Relaxed structures from a DFT study of these cases:
- N in place of one Al atom in the top plane of the Al-terminated θ-CuAl2(001) surface
- N in place of one Al atom 2.3 Å below the Al-terminated θ-CuAl2(001) surface
- N in place of one Al atom 4.7 Å below the Al-terminated θ-CuAl2(001) surface

They can include metastable forms, forms that only their symmetry keeps from distorting, and reference structures, such as a clean host or a free molecule. Many lattices were held, and may come from another functional. Learned potentials proposed many of the starting structures, and made any amorphous part.

A slab (47 Al, 20 Cu and 1 N atoms), relaxed in rev-vdW-DF2 with the first 24 atoms held:
68
Lattice="8.5418 0 0 0 8.5418 0 0 0 25.7" pbc="T T F"
Al 2.135 0.783 5.5
Al 5.054 2.135 5.5
Al 7.758 2.135 5.5
Al 2.135 3.488 5.5
Al 6.406 5.054 5.5
Al 0.783 6.406 5.5
Al 3.488 6.406 5.5
Al 6.406 7.758 5.5
Cu 0 0 6.717
Cu 4.271 0 6.717
Cu 0 4.271 6.717
Cu 4.271 4.271 6.717
Al 6.406 0.783 7.934
Al 0.783 2.135 7.934
Al 3.488 2.135 7.934
Al 6.406 3.488 7.934
Al 2.135 5.054 7.934
Al 5.054 6.406 7.934
Al 7.758 6.406 7.934
Al 2.135 7.758 7.934
Cu 0 0 9.15
Cu 4.271 0 9.15
Cu 0 4.271 9.15
Cu 4.271 4.271 9.15
Al 2.139 0.779 10.362
Al 5.037 2.136 10.35
Al 7.778 2.136 10.361
Al 2.139 3.492 10.363
Al 6.409 5.052 10.359
Al 0.777 6.407 10.37
Al 3.502 6.407 10.379
Al 6.408 7.762 10.36
Cu 0.017 0.003 11.558
Cu 4.27 0.006 11.567
Cu 0.017 4.27 11.558
Cu 4.271 4.268 11.567
Al 6.417 0.778 12.71
Al 6.417 3.495 12.71
Al 7.728 6.407 12.742
Al 0.801 2.136 12.755
Al 3.503 2.137 12.768
Al 2.156 5.058 12.758
Al 5.011 6.408 12.79
Al 2.156 7.756 12.758
Cu 4.267 0 14.007
Cu 0.031 4.312 13.981
Cu 4.267 4.273 14.008
Cu 0.031 8.503 13.981
Al 5.234 2.136 15.066
Al 6.445 4.827 15.122
Al 1.063 6.407 15.145
Al 6.445 7.988 15.122
Al 2.154 0.782 15.156
Al 7.955 2.137 15.174
Al 2.154 3.492 15.157
Al 4.09 6.407 15.543
N 5.974 6.408 16.016
Cu 4.358 0.305 16.514
Cu 4.358 3.967 16.515
Cu 0.146 4.386 16.504
Cu 0.146 8.429 16.504
Al 7.368 6.407 17.298
Al 2.355 5.104 17.436
Al 2.355 7.708 17.434
Al 6.609 0.823 17.533
Al 6.609 3.453 17.535
Al 0.6 2.137 17.626
Al 3.204 2.136 17.589

A slab (47 Al, 20 Cu and 1 N atoms), relaxed in rev-vdW-DF2 with the first 24 atoms held:
68
Lattice="8.5418 0 0 0 8.5418 0 0 0 25.7" pbc="T T F"
Al 2.135 0.783 5.5
Al 5.054 2.135 5.5
Al 7.758 2.135 5.5
Al 2.135 3.488 5.5
Al 6.406 5.054 5.5
Al 0.783 6.406 5.5
Al 3.488 6.406 5.5
Al 6.406 7.758 5.5
Cu 0 0 6.717
Cu 4.271 0 6.717
Cu 0 4.271 6.717
Cu 4.271 4.271 6.717
Al 6.406 0.783 7.934
Al 0.783 2.135 7.934
Al 3.488 2.135 7.934
Al 6.406 3.488 7.934
Al 2.135 5.054 7.934
Al 5.054 6.406 7.934
Al 7.758 6.406 7.934
Al 2.135 7.758 7.934
Cu 0 0 9.15
Cu 4.271 0 9.15
Cu 0 4.271 9.15
Cu 4.271 4.271 9.15
Al 6.411 7.742 10.335
Al 2.138 0.759 10.362
Al 5.039 2.132 10.356
Al 7.77 2.128 10.356
Al 2.132 3.477 10.372
Al 6.406 5.021 10.357
Al 0.776 6.396 10.36
Al 3.497 6.395 10.352
Cu 0.004 8.521 11.546
Cu 4.283 8.524 11.543
Cu 0.001 4.247 11.577
Cu 4.267 4.253 11.584
Al 2.144 7.702 12.743
Al 6.421 0.771 12.756
Al 0.789 2.118 12.761
Al 3.506 2.115 12.757
Al 6.415 3.476 12.798
Al 2.137 5.009 12.807
Al 5.059 6.382 12.753
Al 7.748 6.377 12.775
Cu 4.267 8.505 13.945
Cu 4.299 4.249 14.026
Cu 8.507 4.247 14.018
Cu 0.033 8.513 13.952
Al 2.173 0.709 15.121
Al 5.104 2.071 15.116
Al 0.832 6.349 15.143
Al 6.426 7.746 15.08
Al 7.802 2.041 15.195
Al 2.097 3.411 15.157
Al 3.594 6.358 15.25
Al 6.397 5.041 15.267
Cu 0.057 8.4 16.434
Cu 4.361 8.481 16.398
Cu 0.126 4.144 16.534
Cu 4.158 4.1 16.465
N 6.767 4.825 17.159
Al 0.916 1.965 17.477
Al 3.566 1.966 17.542
Al 6.266 3.091 17.52
Al 2.173 5.183 17.454
Al 2.246 7.81 17.52
Al 6.445 0.49 17.636
Al 7.486 6.482 17.55

A slab (47 Al, 20 Cu and 1 N atoms), relaxed in rev-vdW-DF2 with the first 24 atoms held:
68
Lattice="8.5418 0 0 0 8.5418 0 0 0 25.7" pbc="T T F"
Al 2.135 0.783 5.5
Al 5.054 2.135 5.5
Al 7.758 2.135 5.5
Al 2.135 3.488 5.5
Al 6.406 5.054 5.5
Al 0.783 6.406 5.5
Al 3.488 6.406 5.5
Al 6.406 7.758 5.5
Cu 0 0 6.717
Cu 4.271 0 6.717
Cu 0 4.271 6.717
Cu 4.271 4.271 6.717
Al 6.406 0.783 7.934
Al 0.783 2.135 7.934
Al 3.488 2.135 7.934
Al 6.406 3.488 7.934
Al 2.135 5.054 7.934
Al 5.054 6.406 7.934
Al 7.758 6.406 7.934
Al 2.135 7.758 7.934
Cu 0 0 9.15
Cu 4.271 0 9.15
Cu 0 4.271 9.15
Cu 4.271 4.271 9.15
Al 6.409 5.065 10.339
Al 3.498 6.414 10.349
Al 6.405 7.781 10.348
Al 2.133 0.788 10.369
Al 5.036 2.134 10.359
Al 7.762 2.142 10.357
Al 2.135 3.502 10.356
Al 0.772 6.414 10.362
Cu 0.005 4.285 11.547
Cu 4.279 4.279 11.545
Cu 4.271 0.011 11.584
Cu 8.536 0.02 11.578
Al 2.145 5.101 12.734
Al 5.055 6.419 12.747
Al 6.415 0.777 12.809
Al 0.795 2.144 12.754
Al 3.514 2.145 12.758
Al 6.421 3.491 12.753
Al 7.735 6.426 12.77
Al 2.139 7.798 12.783
Cu 4.275 4.293 13.947
Cu 4.303 0.004 14.027
Cu 8.508 0.004 14.017
Cu 0.032 4.283 13.953
Al 2.113 0.864 15.129
Al 5.123 2.168 15.119
Al 2.185 3.552 15.109
Al 6.441 5.088 15.071
Al 0.905 6.44 15.075
Al 7.825 2.196 15.188
Al 3.663 6.43 15.285
Al 6.41 7.747 15.341
Cu 4.408 4.288 16.398
Cu 0.073 4.396 16.435
Cu 0.176 0.139 16.51
Cu 4.145 0.157 16.452
N 6.889 7.91 17.223
Al 0.976 2.296 17.45
Al 2.188 7.592 17.436
Al 6.519 3.587 17.477
Al 2.293 4.952 17.52
Al 7.919 6.411 17.549
Al 6.205 1.022 17.609
Al 3.614 2.284 17.565

A slab (47 Al, 20 Cu and 1 N atoms), relaxed in rev-vdW-DF2 with the first 24 atoms held:
68
Lattice="8.5418 0 0 0 8.5418 0 0 0 25.7" pbc="T T F"
Al 2.135 0.783 5.5
Al 5.054 2.135 5.5
Al 7.758 2.135 5.5
Al 2.135 3.488 5.5
Al 6.406 5.054 5.5
Al 0.783 6.406 5.5
Al 3.488 6.406 5.5
Al 6.406 7.758 5.5
Cu 0 0 6.717
Cu 4.271 0 6.717
Cu 0 4.271 6.717
Cu 4.271 4.271 6.717
Al 6.406 0.783 7.934
Al 0.783 2.135 7.934
Al 3.488 2.135 7.934
Al 6.406 3.488 7.934
Al 2.135 5.054 7.934
Al 5.054 6.406 7.934
Al 7.758 6.406 7.934
Al 2.135 7.758 7.934
Cu 0 0 9.15
Cu 4.271 0 9.15
Cu 0 4.271 9.15
Cu 4.271 4.271 9.15
Al 2.13 0.771 10.324
Al 2.13 3.5 10.324
Al 3.451 6.406 10.318
Al 5.061 2.135 10.375
Al 7.785 2.135 10.374
Al 6.413 5.054 10.361
Al 0.736 6.406 10.373
Al 6.413 7.759 10.361
Cu 4.275 4.306 11.555
Cu 8.535 4.305 11.595
Cu 4.275 8.506 11.556
Cu 8.535 8.507 11.596
Al 6.405 0.787 12.727
Al 0.889 2.135 12.678
Al 6.405 3.483 12.726
Al 3.59 2.136 12.766
Al 2.168 4.832 12.765
Al 5.192 6.407 12.768
Al 2.168 7.98 12.765
Al 8.415 6.406 13.256
N 1.776 6.406 13.713
Cu 8.516 0.256 14.026
Cu 8.516 4.015 14.026
Cu 4.339 4.306 13.992
Cu 4.339 8.506 13.993
Al 6.481 5.051 15.116
Al 3.116 6.406 15.076
Al 6.482 7.76 15.117
Al 2.158 0.801 15.23
Al 4.914 2.135 15.191
Al 2.158 3.469 15.23
Al 7.59 2.135 15.317
Cu 4.17 4.43 16.447
Cu 4.17 8.38 16.447
Cu 8.488 0.126 16.514
Cu 8.488 4.142 16.515
Al 8.02 6.405 17.213
Al 5.351 6.405 17.417
Al 6.233 0.788 17.479
Al 0.967 2.135 17.497
Al 6.233 3.481 17.479
Al 3.59 2.134 17.554
Al 2.001 5.058 17.557
Al 2.001 7.754 17.556

A slab (47 Al, 20 Cu and 1 N atoms), relaxed in rev-vdW-DF2 with the first 24 atoms held:
68
Lattice="8.5418 0 0 0 8.5418 0 0 0 25.7" pbc="T T F"
Al 2.135 0.783 5.5
Al 5.054 2.135 5.5
Al 7.758 2.135 5.5
Al 2.135 3.488 5.5
Al 6.406 5.054 5.5
Al 0.783 6.406 5.5
Al 3.488 6.406 5.5
Al 6.406 7.758 5.5
Cu 0 0 6.717
Cu 4.271 0 6.717
Cu 0 4.271 6.717
Cu 4.271 4.271 6.717
Al 6.406 0.783 7.934
Al 0.783 2.135 7.934
Al 3.488 2.135 7.934
Al 6.406 3.488 7.934
Al 2.135 5.054 7.934
Al 5.054 6.406 7.934
Al 7.758 6.406 7.934
Al 2.135 7.758 7.934
Cu 0 0 9.15
Cu 4.271 0 9.15
Cu 0 4.271 9.15
Cu 4.271 4.271 9.15
Al 2.135 0.772 10.342
Al 2.135 3.499 10.343
Al 0.792 6.406 10.335
Al 3.484 6.406 10.344
Al 5.047 2.135 10.383
Al 7.783 2.135 10.386
Al 6.407 5.047 10.354
Al 6.407 7.765 10.353
Cu 0.023 4.288 11.57
Cu 4.248 4.287 11.569
Cu 0.024 8.523 11.57
Cu 4.249 8.526 11.569
Al 6.413 0.781 12.733
Al 6.413 3.488 12.734
Al 5.11 6.406 12.728
Al 7.724 6.406 12.731
Al 0.79 2.135 12.775
Al 3.502 2.135 12.788
Al 2.138 4.913 12.81
Al 2.138 7.902 12.81
Cu 4.354 0.041 13.991
Cu 8.486 0.061 13.991
Cu 4.353 4.23 13.99
Cu 8.486 4.21 13.991
N 2.069 6.407 13.957
Al 3.603 6.406 15.103
Al 2.157 0.827 15.182
Al 5.03 2.135 15.206
Al 7.734 2.136 15.185
Al 2.155 3.443 15.181
Al 6.422 5.093 15.199
Al 0.628 6.406 15.237
Al 6.422 7.721 15.201
Cu 0.002 0.022 16.444
Cu 0.001 4.249 16.443
Cu 4.234 4.317 16.477
Cu 4.235 8.495 16.478
Al 6.389 0.838 17.417
Al 6.387 3.435 17.416
Al 0.842 2.135 17.474
Al 3.493 2.135 17.486
Al 2.039 5.027 17.524
Al 2.039 7.783 17.524
Al 4.406 6.406 17.796

A slab (47 Al, 20 Cu and 1 N atoms), relaxed in rev-vdW-DF2 with the first 24 atoms held:
68
Lattice="8.5418 0 0 0 8.5418 0 0 0 25.7" pbc="T T F"
Al 2.135 0.783 5.5
Al 5.054 2.135 5.5
Al 7.758 2.135 5.5
Al 2.135 3.488 5.5
Al 6.406 5.054 5.5
Al 0.783 6.406 5.5
Al 3.488 6.406 5.5
Al 6.406 7.758 5.5
Cu 0 0 6.717
Cu 4.271 0 6.717
Cu 0 4.271 6.717
Cu 4.271 4.271 6.717
Al 6.406 0.783 7.934
Al 0.783 2.135 7.934
Al 3.488 2.135 7.934
Al 6.406 3.488 7.934
Al 2.135 5.054 7.934
Al 5.054 6.406 7.934
Al 7.758 6.406 7.934
Al 2.135 7.758 7.934
Cu 0 0 9.15
Cu 4.271 0 9.15
Cu 0 4.271 9.15
Cu 4.271 4.271 9.15
Al 2.128 0.786 10.323
Al 7.643 2.136 10.266
Al 2.127 3.485 10.322
Al 4.945 2.136 10.395
Al 6.376 4.861 10.351
Al 3.292 6.407 10.351
Al 6.376 7.953 10.351
Al 0.162 6.407 10.883
N 6.799 6.407 11.352
Cu 0.017 0.262 11.578
Cu 0.017 4.01 11.578
Cu 4.182 4.321 11.567
Cu 4.183 8.493 11.568
Al 2.035 5.038 12.746
Al 5.425 6.407 12.691
Al 2.036 7.777 12.748
Al 6.37 0.808 12.803
Al 3.537 2.136 12.768
Al 6.369 3.466 12.802
Al 0.858 2.137 12.921
Cu 8.503 0.03 14.006
Cu 8.501 4.245 14.003
Cu 4.261 4.351 13.955
Cu 4.263 8.465 13.957
Al 5.024 2.138 15.137
Al 0.667 6.408 15.087
Al 3.385 6.408 15.144
Al 2.125 0.779 15.179
Al 7.727 2.137 15.229
Al 2.123 3.493 15.177
Al 6.406 5.079 15.169
Al 6.408 7.74 15.172
Cu 4.237 4.299 16.425
Cu 4.24 8.515 16.428
Cu 8.505 0.015 16.505
Cu 8.503 4.26 16.501
Al 0.901 2.138 17.424
Al 2.088 5.104 17.444
Al 5.088 6.406 17.43
Al 2.093 7.707 17.443
Al 6.337 0.813 17.463
Al 3.513 2.136 17.454
Al 6.333 3.472 17.465
Al 7.719 6.407 17.498

A slab (47 Al, 20 Cu and 1 N atoms), relaxed in rev-vdW-DF2 with the first 24 atoms held:
68
Lattice="8.5418 0 0 0 8.5418 0 0 0 25.7" pbc="T T F"
Al 2.135 0.783 5.5
Al 5.054 2.135 5.5
Al 7.758 2.135 5.5
Al 2.135 3.488 5.5
Al 6.406 5.054 5.5
Al 0.783 6.406 5.5
Al 3.488 6.406 5.5
Al 6.406 7.758 5.5
Cu 0 0 6.717
Cu 4.271 0 6.717
Cu 0 4.271 6.717
Cu 4.271 4.271 6.717
Al 6.406 0.783 7.934
Al 0.783 2.135 7.934
Al 3.488 2.135 7.934
Al 6.406 3.488 7.934
Al 2.135 5.054 7.934
Al 5.054 6.406 7.934
Al 7.758 6.406 7.934
Al 2.135 7.758 7.934
Cu 0 0 9.15
Cu 4.271 0 9.15
Cu 0 4.271 9.15
Cu 4.271 4.271 9.15
Al 2.13 0.793 10.33
Al 2.13 3.478 10.328
Al 0.816 6.407 10.312
Al 3.444 6.408 10.339
Al 5.041 2.135 10.379
Al 7.758 2.135 10.367
Al 6.411 4.93 10.381
Al 6.41 7.893 10.385
Cu 4.195 0.05 11.562
Cu 0.061 0.063 11.574
Cu 0.059 4.211 11.57
Cu 4.196 4.226 11.558
N 6.467 6.41 11.561
Al 4.96 6.41 12.732
Al 6.408 0.82 12.801
Al 0.798 2.136 12.811
Al 3.489 2.136 12.798
Al 6.406 3.451 12.789
Al 2.12 5.067 12.791
Al 2.12 7.755 12.799
Al 7.887 6.41 12.851
Cu 8.537 0.01 14.003
Cu 4.306 4.308 13.967
Cu 8.537 4.263 13.993
Cu 4.308 8.51 13.978
Al 2.139 3.496 15.14
Al 6.435 5.07 15.125
Al 3.275 6.412 15.139
Al 6.436 7.752 15.146
Al 2.14 0.764 15.158
Al 4.992 2.142 15.151
Al 7.698 2.136 15.177
Cu 4.225 4.356 16.438
Cu 8.5 0.121 16.48
Cu 8.508 4.151 16.457
Cu 4.233 8.463 16.461
Al 7.981 6.4 17.183
Al 0.984 2.139 17.432
Al 2.033 5.081 17.428
Al 5.296 6.405 17.429
Al 2.032 7.711 17.434
Al 6.317 0.844 17.466
Al 3.607 2.146 17.517
Al 6.318 3.52 17.48
